Relaxed point defects in MgZn3Te4 (I-42m)

Each is one defect in a periodic cell, named by the atoms that it adds and removes. Nearby atoms may have rearranged, and its site needn't be the most stable one. Unless it was free, the lattice is the bulk crystal's, which may come from another functional.

Mg in place of one Te atom (Mg7Te23Zn18, charge -4), relaxed in r2SCAN:
48
Lattice="3.1051 -9.3152 -6.1889 3.1051 9.3152 -6.1889 9.3152 -3.1051 6.1889" pbc="T T T"
Zn 8.549 -0.26 -10.08
Zn 5.97 2.352 -10.047
Zn 6.141 -3.018 -9.256
Te 4.71 -4.676 -7.805
Te 7.704 -1.552 -7.683
Te 4.659 1.491 -7.672
Zn 5.481 -6.996 -6.38
Zn 6.219 -0.012 -6.161
Mg 3.135 -3.137 -6.147
Mg 9.317 -3.108 -6.083
Mg 3.119 3.156 -6.124
Mg 3.615 -8.782 -5.659
Te 13.981 -4.585 -4.656
Te 7.708 -4.747 -4.573
Te 11.005 -1.461 -4.587
Te 7.795 1.538 -4.626
Te 4.747 4.805 -4.589
Te 4.747 -1.519 -4.54
Mg 5.497 -6.94 -3.732
Zn 12.463 -3.125 -3.051
Zn 9.393 0.032 -3.094
Zn 6.277 3.153 -3.123
Zn 9.249 -6.195 -2.994
Zn 6.277 -3.163 -3.02
Zn 3.142 -0.013 -3.033
Te 7.763 -7.896 -1.651
Te 4.694 1.648 -1.653
Te 4.591 -4.647 -1.647
Te 7.871 -1.554 -1.569
Te 10.843 1.678 -1.555
Te 7.853 4.664 -1.565
Te 10.94 -10.87 -1.486
Te 10.838 -4.606 -1.545
Te 1.556 -1.438 -1.471
Zn 9.422 -9.194 -0.052
Mg 6.294 -6.163 -0.09
Zn 3.211 -3.019 -0.079
Zn 9.357 -3.073 0.034
Mg 6.179 0.019 0.006
Zn 9.327 3.169 0.093
Te 7.843 -4.582 1.599
Te 4.687 -1.63 1.612
Te 10.814 -1.559 1.646
Te 7.773 1.634 1.618
Te 10.801 -7.728 1.663
Zn 6.314 -3.011 3.134
Zn 9.419 -6.081 3.154
Zn 9.25 0.044 3.172

Mg in place of one Te atom (Mg7Te23Zn18, charge +3, atomic moments summing to 0.3 μB), relaxed in r2SCAN:
48
Lattice="3.1051 -9.3152 -6.1889 3.1051 9.3152 -6.1889 9.3152 -3.1051 6.1889" pbc="T T T"
Zn 6.192 -3.145 -9.37
Zn 9.513 -0.316 -9.067
Zn 5.837 3.322 -9.038
Te 4.644 -4.709 -7.866
Te 7.638 -1.537 -7.806
Te 4.673 1.422 -7.794
Zn 6.498 -5.926 -6.62
Mg 9.324 -3.109 -6.261
Zn 6.22 0.005 -6.177
Zn 12.445 -0.136 -6.087
Mg 9.309 3.096 -6.06
Zn 6.071 6.239 -6.095
Te 4.687 -1.497 -4.658
Te 7.652 -4.759 -4.585
Te 13.89 -4.735 -4.609
Te 10.865 -1.542 -4.595
Te 7.699 1.453 -4.595
Te 4.683 4.644 -4.611
Mg 5.811 -6.631 -3.372
Zn 3.068 -0.006 -3.193
Zn 9.42 -6.258 -3.129
Zn 12.376 -3.143 -3.143
Zn 6.163 -2.996 -3.123
Zn 9.303 -0.019 -3.085
Zn 6.225 3.072 -3.131
Zn 12.367 3.079 -3.107
Zn 9.268 6.172 -3.098
Te 10.761 -10.77 -1.652
Te 1.649 -1.655 -1.659
Te 4.606 1.533 -1.667
Te 7.811 -7.8 -1.587
Te 4.615 -4.629 -1.605
Te 10.786 -4.616 -1.625
Te 7.807 -1.638 -1.613
Te 10.8 1.584 -1.616
Te 7.791 4.566 -1.609
Mg 12.131 5.922 -0.342
Mg 12.415 -6.192 -0.056
Zn 9.29 -3.137 -0.034
Mg 6.231 -0.006 -0.043
Mg 12.375 -0.032 -0.034
Zn 9.312 3.082 -0.038
Te 10.782 -7.798 1.527
Te 4.609 -1.631 1.53
Te 10.779 -1.641 1.541
Te 7.822 1.586 1.535
Te 7.818 -4.581 1.607
Zn 9.304 -0.042 2.997

Mg in place of one Te atom (Mg7Te23Zn18, charge +1, atomic moments summing to 0.4 μB), relaxed in r2SCAN:
48
Lattice="3.1051 -9.3152 -6.1889 3.1051 9.3152 -6.1889 9.3152 -3.1051 6.1889" pbc="T T T"
Zn 6.184 -3.065 -9.37
Zn 6.031 3.129 -9.116
Zn 9.554 -0.384 -8.957
Te 4.689 -4.691 -7.882
Te 7.648 -1.547 -7.709
Te 4.639 1.456 -7.708
Zn 5.758 -6.678 -6.485
Zn 6.166 6.28 -6.154
Mg 3.571 -8.789 -6.065
Mg 9.23 -3.222 -6.126
Zn 12.425 -0.057 -6.119
Zn 6.193 0.027 -6.118
Mg 9.295 3.14 -6.111
Te 7.479 -4.927 -4.655
Te 14.122 -4.489 -4.695
Te 4.69 -1.554 -4.64
Te 10.874 -1.547 -4.592
Te 7.721 1.493 -4.57
Te 4.73 4.737 -4.598
Mg 5.445 -6.989 -3.825
Zn 9.317 -6.206 -3.188
Zn 12.447 -3.152 -3.143
Zn 6.203 -3.131 -3.129
Zn 3.115 -0.042 -3.148
Zn 9.322 -0.012 -3.073
Zn 6.239 3.139 -3.109
Zn 12.439 3.158 -3.018
Te 10.793 -4.63 -1.653
Te 4.624 1.584 -1.696
Te 7.788 -7.785 -1.595
Te 4.584 -4.589 -1.559
Te 7.801 -1.641 -1.619
Te 10.821 1.629 -1.587
Te 7.823 4.647 -1.584
Te 10.875 -10.75 -1.549
Te 1.61 -1.502 -1.523
Mg 12.397 -6.249 -0.064
Mg 6.252 0.066 -0.065
Zn 9.332 -3.11 -0.038
Mg 12.383 0.027 0.046
Zn 9.444 3.259 -0.01
Te 7.863 1.702 1.496
Te 10.804 -7.81 1.622
Te 7.854 -4.585 1.611
Te 4.681 -1.587 1.581
Te 10.782 -1.619 1.586
Zn 9.268 0.054 3.022
Zn 6.291 -3.095 3.159

Mg in place of one Te atom (Mg7Te23Zn18, charge -1, atomic moments summing to 0.5 μB), relaxed in r2SCAN:
48
Lattice="3.1051 -9.3152 -6.1889 3.1051 9.3152 -6.1889 9.3152 -3.1051 6.1889" pbc="T T T"
Zn 5.89 2.401 -9.697
Zn 6.174 -3.028 -9.374
Zn 9.266 -0.055 -9.321
Te 4.729 -4.676 -7.902
Te 7.684 -1.525 -7.766
Te 4.538 1.414 -7.644
Zn 5.648 -6.94 -6.655
Mg 9.195 -3.209 -6.151
Zn 6.168 -0.04 -6.165
Zn 12.427 -0.002 -6.14
Mg 3.584 -8.596 -5.786
Te 14.07 -4.493 -4.7
Te 7.746 1.486 -4.656
Te 7.518 -4.916 -4.614
Te 4.707 -1.601 -4.613
Te 10.881 -1.567 -4.598
Te 4.738 4.758 -4.64
Mg 5.357 -6.88 -4.015
Zn 6.277 3.142 -3.187
Zn 9.273 -6.228 -3.109
Zn 12.407 -3.203 -3.087
Zn 3.13 -0.072 -3.124
Zn 9.328 -0.002 -3.103
Zn 6.214 -3.173 -3.049
Te 4.719 1.573 -1.768
Te 4.563 -4.737 -1.698
Te 7.809 -7.858 -1.587
Te 10.785 -4.674 -1.585
Te 7.835 -1.63 -1.602
Te 10.809 1.653 -1.592
Te 7.817 4.654 -1.597
Te 10.896 -10.778 -1.506
Te 1.597 -1.448 -1.453
Zn 3.136 -3.107 -0.091
Mg 12.403 -6.329 -0.02
Mg 6.236 -6.161 -0.023
Zn 9.337 -3.112 0.009
Mg 6.23 0.031 -0.043
Zn 9.4 3.24 0.01
Mg 12.351 0.045 0.058
Te 7.831 1.687 1.529
Te 7.825 -4.576 1.623
Te 4.642 -1.607 1.561
Te 10.78 -1.609 1.627
Te 10.762 -7.811 1.681
Zn 6.267 -3.035 3.146
Zn 9.252 0.06 3.078
Zn 9.367 -6.104 3.186

Mg in place of one Te atom (Mg7Te23Zn18, charge -3, atomic moments summing to 0.4 μB), relaxed in r2SCAN:
48
Lattice="3.1051 -9.3152 -6.1889 3.1051 9.3152 -6.1889 9.3152 -3.1051 6.1889" pbc="T T T"
Zn 5.888 2.429 -9.964
Zn 8.666 -0.289 -9.943
Zn 6.163 -3.012 -9.303
Te 4.698 -4.648 -7.859
Te 7.694 -1.577 -7.675
Te 4.638 1.486 -7.657
Zn 5.587 -6.849 -6.466
Mg 3.117 -3.148 -6.16
Zn 6.211 -0.016 -6.161
Mg 9.278 -3.167 -6.081
Mg 3.103 3.154 -6.111
Mg 3.731 -8.684 -5.593
Te 14.032 -4.529 -4.663
Te 7.639 -4.824 -4.577
Te 4.74 -1.537 -4.557
Te 10.96 -1.494 -4.584
Te 7.794 1.524 -4.633
Te 4.762 4.79 -4.6
Mg 5.43 -6.976 -3.824
Zn 3.15 -0.031 -3.052
Zn 9.377 0.026 -3.088
Zn 6.296 3.151 -3.142
Zn 9.266 -6.213 -3.01
Zn 6.26 -3.167 -3.027
Zn 12.462 -3.132 -3.05
Te 7.727 -7.889 -1.684
Te 4.595 -4.704 -1.681
Te 4.705 1.642 -1.685
Te 10.823 -4.611 -1.556
Te 7.859 -1.572 -1.575
Te 7.85 4.655 -1.557
Te 10.839 1.668 -1.548
Te 10.947 -10.817 -1.442
Te 1.611 -1.444 -1.431
Mg 6.304 -6.162 -0.062
Zn 3.237 -3.081 -0.073
Zn 9.335 -9.213 -0.042
Zn 9.355 -3.074 0.034
Mg 6.198 0.033 -0.002
Zn 9.373 3.202 0.08
Te 10.737 -7.714 1.647
Te 7.842 -4.559 1.628
Te 4.716 -1.651 1.601
Te 7.8 1.664 1.589
Te 10.807 -1.57 1.655
Zn 9.232 0.049 3.14
Zn 9.392 -6.064 3.2
Zn 6.316 -3.012 3.194

Zn in place of one Te atom (Mg6Te23Zn19, charge -2), relaxed in r2SCAN:
48
Lattice="3.1051 -9.3152 -6.1889 3.1051 9.3152 -6.1889 9.3152 -3.1051 6.1889" pbc="T T T"
Zn 6.158 2.765 -9.563
Zn 6.215 -2.987 -9.303
Te 4.718 -4.666 -7.891
Te 7.774 -1.523 -7.737
Te 4.635 1.478 -7.699
Zn 5.682 -6.842 -6.474
Zn 6.204 -0.047 -6.216
Mg 3.494 -8.661 -6.064
Mg 9.136 -3.269 -6.078
Zn 12.46 0.034 -6.083
Mg 3.093 3.134 -6.141
Te 14.091 -4.476 -4.681
Te 7.429 -5.01 -4.637
Te 4.702 -1.576 -4.64
Te 10.882 -1.561 -4.598
Te 7.742 1.483 -4.638
Te 4.733 4.77 -4.599
Zn 5.013 -7.55 -4.244
Zn 6.239 -9.213 -3.17
Zn 6.267 3.123 -3.154
Zn 9.221 -6.251 -3.109
Zn 6.145 -3.252 -3.092
Zn 12.439 -3.127 -3.077
Zn 3.127 -0.067 -3.127
Zn 9.322 -0.015 -3.094
Te 4.675 1.579 -1.732
Te 10.843 -10.735 -1.574
Te 4.504 -4.67 -1.595
Te 10.793 -4.653 -1.631
Te 7.797 -1.663 -1.642
Te 10.814 1.639 -1.574
Te 7.812 4.651 -1.575
Te 7.877 -7.852 -1.488
Te 1.602 -1.477 -1.475
Mg 6.221 0.009 -0.054
Mg 12.385 -6.303 -0.033
Mg 6.216 -6.178 -0.047
Zn 3.182 -3.055 0.005
Zn 9.322 -3.118 -0.029
Zn 9.413 3.252 0.022
Te 7.823 1.694 1.511
Te 7.826 -4.596 1.6
Te 4.701 -1.6 1.616
Te 10.779 -1.61 1.595
Te 10.784 -7.76 1.71
Zn 9.271 0.085 3.047
Zn 6.268 -3.076 3.121
Zn 9.347 -6.108 3.179

Zn in place of one Te atom (Mg6Te23Zn19, charge -4), relaxed in r2SCAN:
48
Lattice="3.1051 -9.3152 -6.1889 3.1051 9.3152 -6.1889 9.3152 -3.1051 6.1889" pbc="T T T"
Zn 8.66 -0.202 -9.921
Zn 6.024 2.463 -9.92
Zn 6.126 -3.041 -9.299
Te 4.681 -4.687 -7.854
Te 7.679 -1.586 -7.707
Te 4.633 1.47 -7.699
Zn 5.612 -6.824 -6.316
Mg 3.107 -3.161 -6.176
Zn 6.181 -0.043 -6.193
Mg 3.098 3.135 -6.152
Mg 9.324 -3.119 -6.102
Mg 3.679 -8.724 -5.622
Te 13.975 -4.584 -4.676
Te 7.769 1.504 -4.665
Te 7.702 -4.758 -4.638
Te 4.717 -1.548 -4.572
Te 10.994 -1.467 -4.6
Te 4.731 4.786 -4.627
Zn 5.276 -7.159 -3.961
Zn 6.25 3.12 -3.167
Zn 9.194 -6.237 -3.056
Zn 6.244 -3.228 -3.067
Zn 12.427 -3.152 -3.066
Zn 3.115 -0.052 -3.058
Zn 9.37 0.017 -3.109
Te 7.76 -7.939 -1.668
Te 4.54 -4.66 -1.665
Te 4.664 1.623 -1.685
Te 10.797 -4.646 -1.584
Te 7.842 -1.589 -1.604
Te 10.83 1.665 -1.578
Te 7.838 4.633 -1.601
Te 10.941 -10.873 -1.477
Te 1.559 -1.448 -1.454
Mg 6.257 -6.199 -0.162
Zn 9.399 -9.18 -0.066
Zn 3.24 -3.042 -0.088
Zn 9.336 -3.097 0.006
Mg 6.163 -0.003 -0.023
Zn 9.321 3.158 0.066
Te 7.815 -4.611 1.566
Te 4.676 -1.634 1.623
Te 10.802 -1.592 1.616
Te 7.771 1.611 1.579
Te 10.788 -7.744 1.666
Zn 6.318 -3.034 3.132
Zn 9.232 0.006 3.133
Zn 9.407 -6.073 3.151

Zn in place of one Te atom (Mg6Te23Zn19, charge -1, atomic moments summing to 0.5 μB), relaxed in r2SCAN:
48
Lattice="3.1051 -9.3152 -6.1889 3.1051 9.3152 -6.1889 9.3152 -3.1051 6.1889" pbc="T T T"
Zn 6.212 -3.003 -9.353
Zn 9.239 0.113 -9.179
Zn 6.325 2.975 -9.207
Te 4.681 -4.66 -7.934
Te 7.721 -1.546 -7.715
Te 4.679 1.476 -7.721
Zn 5.597 -6.786 -6.547
Mg 3.544 -8.835 -6.236
Zn 6.189 -0.043 -6.174
Mg 3.105 3.129 -6.162
Mg 9.137 -3.299 -6.081
Zn 12.449 -0.039 -6.092
Te 14.119 -4.471 -4.716
Te 7.4 -5.041 -4.643
Te 4.706 -1.602 -4.647
Te 10.864 -1.587 -4.596
Te 7.714 1.483 -4.603
Te 4.734 4.764 -4.609
Zn 4.986 -7.48 -4.277
Zn 3.147 -0.062 -3.176
Zn 9.232 -6.239 -3.121
Zn 6.196 -3.228 -3.111
Zn 12.459 -3.133 -3.111
Zn 9.32 -0.017 -3.091
Zn 6.235 3.132 -3.124
Te 4.62 1.583 -1.715
Te 10.85 -10.752 -1.595
Te 10.8 -4.643 -1.646
Te 1.642 -1.554 -1.568
Te 7.793 -1.648 -1.632
Te 10.822 1.627 -1.588
Te 7.808 4.654 -1.585
Te 7.882 -7.837 -1.477
Te 4.592 -4.583 -1.49
Mg 6.201 0.025 -0.054
Mg 12.374 -6.302 -0.046
Mg 6.239 -6.202 0.027
Zn 9.323 -3.12 -0.041
Zn 9.427 3.257 -0.01
Zn 3.158 -3.011 0.055
Te 7.822 1.711 1.486
Te 7.841 -4.583 1.625
Te 10.793 -1.615 1.57
Te 10.856 -7.873 1.683
Te 4.617 -1.502 1.658
Zn 9.249 0.071 2.997
Zn 9.363 -6.198 3.12
Zn 6.221 -3.046 3.108

Zn in place of one Te atom (Mg6Te23Zn19, charge -3, atomic moments summing to 0.4 μB), relaxed in r2SCAN:
48
Lattice="3.1051 -9.3152 -6.1889 3.1051 9.3152 -6.1889 9.3152 -3.1051 6.1889" pbc="T T T"
Zn 6.152 2.745 -9.64
Zn 6.175 -3.007 -9.315
Te 4.701 -4.665 -7.887
Te 7.739 -1.557 -7.731
Te 4.639 1.48 -7.706
Zn 5.658 -6.782 -6.398
Zn 6.203 -0.045 -6.22
Mg 3.093 3.129 -6.151
Mg 9.233 -3.193 -6.076
Mg 3.497 -8.747 -5.867
Te 14.01 -4.544 -4.684
Te 7.752 1.491 -4.654
Te 7.591 -4.877 -4.639
Te 4.721 -1.559 -4.613
Te 10.939 -1.518 -4.59
Te 4.727 4.777 -4.62
Zn 5.024 -7.498 -4.241
Zn 6.116 -9.277 -3.257
Zn 6.252 3.121 -3.165
Zn 9.227 -6.237 -3.086
Zn 6.21 -3.237 -3.092
Zn 12.438 -3.137 -3.068
Zn 3.121 -0.057 -3.112
Zn 9.339 0 -3.101
Te 4.658 1.606 -1.715
Te 4.523 -4.652 -1.631
Te 10.801 -4.645 -1.603
Te 7.812 -1.622 -1.619
Te 10.814 1.646 -1.574
Te 7.816 4.642 -1.591
Te 10.883 -10.812 -1.538
Te 7.855 -7.896 -1.544
Te 1.572 -1.463 -1.482
Mg 6.224 -6.194 -0.107
Zn 3.185 -3.053 -0.053
Mg 12.412 -6.284 -0.009
Zn 9.319 -3.112 -0.016
Mg 6.173 0.005 -0.039
Zn 9.346 3.197 0.038
Zn 9.393 -9.262 0.05
Te 7.789 1.64 1.543
Te 7.814 -4.611 1.576
Te 4.68 -1.633 1.613
Te 10.781 -1.603 1.597
Te 10.783 -7.74 1.688
Zn 6.278 -3.075 3.114
Zn 9.251 0.047 3.087
Zn 9.356 -6.098 3.166

One interstitial Zn atom (Mg12Te48Zn37, charge +2), relaxed in r2SCAN:
97
Lattice="-9.3152 -9.3152 -6.1889 9.3152 -9.3152 -6.1889 6.2101 -6.2101 12.3777" pbc="T T T"
Te 1.592 -16.995 -10.788
Zn -0.043 -15.519 -9.278
Te -4.704 -13.913 -7.777
Te 1.471 -13.897 -7.807
Mg 2.962 -15.525 -6.183
Zn 6.209 -15.503 -6.185
Zn -6.188 -12.421 -6.195
Zn -0.032 -12.432 -6.195
Zn 6.203 -12.315 -6.189
Te 4.7 -20.139 -4.574
Te 1.469 -17.157 -4.567
Te -1.506 -13.918 -4.596
Te 4.701 -13.933 -4.602
Te -4.694 -10.914 -4.591
Te 1.479 -10.908 -4.631
Te 7.726 -10.923 -4.58
Te -1.482 -7.721 -4.618
Te 4.719 -7.704 -4.599
Zn -6.362 -9.433 -3.216
Zn -3.104 -6.214 -3.224
Zn 3.089 -18.65 -3.076
Zn -0.03 -15.527 -3.093
Zn -3.102 -12.437 -3.089
Zn 9.321 -12.436 -3.083
Zn 0.007 -9.307 -3.095
Zn 6.214 -9.3 -3.103
Zn 3.136 -6.2 -3.092
Zn 6.206 -15.533 -2.97
Zn 2.934 -12.277 -2.955
Te 4.605 -23.224 -1.59
Te 4.578 -17.034 -1.573
Te -4.596 -14.025 -1.581
Te 1.593 -14.042 -1.582
Te 7.822 -14.015 -1.567
Te -1.594 -10.811 -1.602
Te 4.62 -10.813 -1.591
Te 10.793 -10.815 -1.561
Te -4.607 -7.794 -1.578
Te 1.645 -7.839 -1.613
Te 7.804 -7.817 -1.589
Te -1.602 -4.617 -1.586
Zn 3.105 -21.733 0
Mg 0.014 -18.617 -0.005
Mg 6.202 -18.62 0.027
Zn -3.088 -15.515 -0.002
Zn 3.109 -15.509 0.025
Zn 9.315 -15.515 0.025
Mg -0.013 -12.42 0.016
Mg 6.203 -12.42 0.035
Zn -3.114 -9.42 0.01
Zn 3.132 -9.297 0.017
Zn 9.273 -9.304 0.015
Mg 0.137 -6.209 0
Mg 6.205 -6.206 0.002
Te 4.59 -20.235 1.59
Te 1.611 -17.02 1.593
Te 7.817 -17.017 1.594
Te -1.602 -14.032 1.598
Te 4.608 -14.033 1.605
Te 10.819 -14.024 1.596
Te 1.628 -10.823 1.576
Te 7.819 -10.818 1.604
Te -1.603 -7.797 1.581
Te 4.621 -7.816 1.601
Te 1.642 -4.577 1.615
Zn 3.106 -18.632 3.094
Zn 9.305 -18.628 3.08
Zn 0.026 -15.506 3.083
Zn 6.213 -15.535 3.107
Zn 12.435 -15.505 3.095
Zn -3.096 -12.445 3.093
Zn 3.13 -12.426 3.11
Zn 9.319 -12.429 3.105
Zn 6.228 -9.315 3.103
Zn 3.141 -6.207 3.096
Zn 0.164 -9.436 3.232
Te -1.473 -17.104 4.621
Te 4.708 -17.136 4.597
Te 10.913 -17.123 4.575
Te 1.498 -13.9 4.595
Te 7.706 -13.918 4.601
Te -1.515 -10.909 4.596
Te 4.721 -10.916 4.594
Te 10.916 -10.929 4.606
Te 1.511 -7.675 4.609
Te 7.708 -7.707 4.607
Mg 3.102 -15.52 6.164
Mg 9.326 -15.504 6.185
Mg 15.51 -15.514 6.184
Zn 0.003 -12.422 6.172
Zn 6.211 -12.412 6.172
Mg 3.125 -9.318 6.177
Mg 3.11 -3.115 6.192
Te 1.486 -10.906 7.758
Te 7.72 -10.938 7.776
Te 4.709 -7.703 7.781
Zn 6.374 -9.179 9.157

Te in place of one Zn atom (Mg12Te49Zn35, charge +2), relaxed in r2SCAN:
96
Lattice="-9.3152 -9.3152 -6.1889 9.3152 -9.3152 -6.1889 6.2101 -6.2101 12.3777" pbc="T T T"
Te 0.002 -15.528 -9.287
Te 1.667 -13.732 -7.625
Zn 6.216 -12.436 -6.2
Mg -3.097 -9.293 -6.172
Mg 3.18 -15.594 -6.119
Zn -0.08 -12.331 -6.1
Te -7.519 -7.873 -4.759
Te 4.719 -20.119 -4.603
Te 1.497 -17.142 -4.584
Te -1.485 -13.927 -4.582
Te 4.726 -13.906 -4.588
Te -4.678 -10.956 -4.616
Te 1.507 -10.907 -4.57
Te 7.714 -10.942 -4.595
Te -1.488 -7.703 -4.591
Te 4.703 -7.701 -4.6
Zn 6.106 -9.418 -3.181
Zn 3.127 -18.645 -3.09
Zn 0.003 -15.544 -3.067
Zn 6.236 -15.522 -3.1
Zn 3.087 -12.455 -3.089
Zn 9.318 -12.455 -3.089
Zn -3.086 -12.426 -3.063
Zn -0.008 -9.301 -3.067
Zn -3.076 -6.211 -3.088
Zn 3.072 -6.209 -3.103
Zn -6.107 -9.423 -3.023
Te 4.617 -23.217 -1.612
Te 4.593 -17.001 -1.608
Te -4.595 -14.027 -1.591
Te 1.599 -14.036 -1.585
Te 7.821 -14.032 -1.584
Te -1.607 -10.804 -1.585
Te 4.573 -10.838 -1.583
Te 10.82 -10.831 -1.596
Te -4.584 -7.82 -1.601
Te 1.615 -7.814 -1.586
Te -1.599 -4.602 -1.59
Te 4.585 -4.605 -1.601
Te 7.645 -8.005 -1.432
Mg 6.284 -18.55 -0.082
Zn -3.104 -15.519 0.002
Zn 3.114 -15.511 0.002
Zn 9.338 -15.513 -0.007
Mg -6.187 -12.432 0.014
Mg 0.002 -12.41 0.003
Mg 6.21 -12.435 -0.007
Zn -3.086 -9.31 0.012
Zn 3.098 -9.311 0.004
Mg 0.006 -6.206 0.003
Zn 3.086 -3.11 0.006
Zn 9.393 -9.415 0.087
Mg 6.132 -6.146 0.075
Te 4.422 -20.058 1.429
Te 1.585 -16.998 1.576
Te 7.826 -17.004 1.592
Te -1.612 -14.015 1.582
Te 4.6 -14.025 1.59
Te 10.82 -14.024 1.591
Te 1.607 -10.807 1.59
Te 7.805 -10.842 1.608
Te -1.601 -7.811 1.587
Te 4.598 -7.837 1.61
Te 1.615 -4.606 1.596
Zn 9.425 -18.525 3.016
Zn -0.02 -15.501 3.077
Zn 6.217 -15.496 3.08
Zn 12.437 -15.514 3.064
Zn 9.308 -12.458 3.097
Zn -3.093 -12.404 3.068
Zn 3.122 -12.393 3.077
Zn 0.02 -9.29 3.079
Zn 6.219 -9.323 3.112
Zn 3.115 -6.206 3.106
Zn 3.008 -18.528 3.176
Te -1.48 -17.145 4.576
Te 4.718 -17.113 4.591
Te 10.957 -17.099 4.612
Te 1.524 -13.925 4.569
Te 7.701 -13.92 4.606
Te -1.483 -10.92 4.579
Te 4.719 -10.924 4.599
Te 10.897 -10.912 4.576
Te 1.505 -7.703 4.598
Te 7.702 -7.706 4.602
Zn 12.34 -12.489 6.095
Zn 0.106 -12.334 6.097
Mg 9.299 -15.524 6.182
Zn 6.208 -12.416 6.19
Mg 3.127 -9.297 6.172
Mg 9.296 -9.314 6.192
Te 1.522 -10.916 7.784
Te 7.705 -10.923 7.775
Te 4.722 -7.705 7.78
Zn 6.205 -9.327 9.269
Mg 6.15 -6.283 12.3
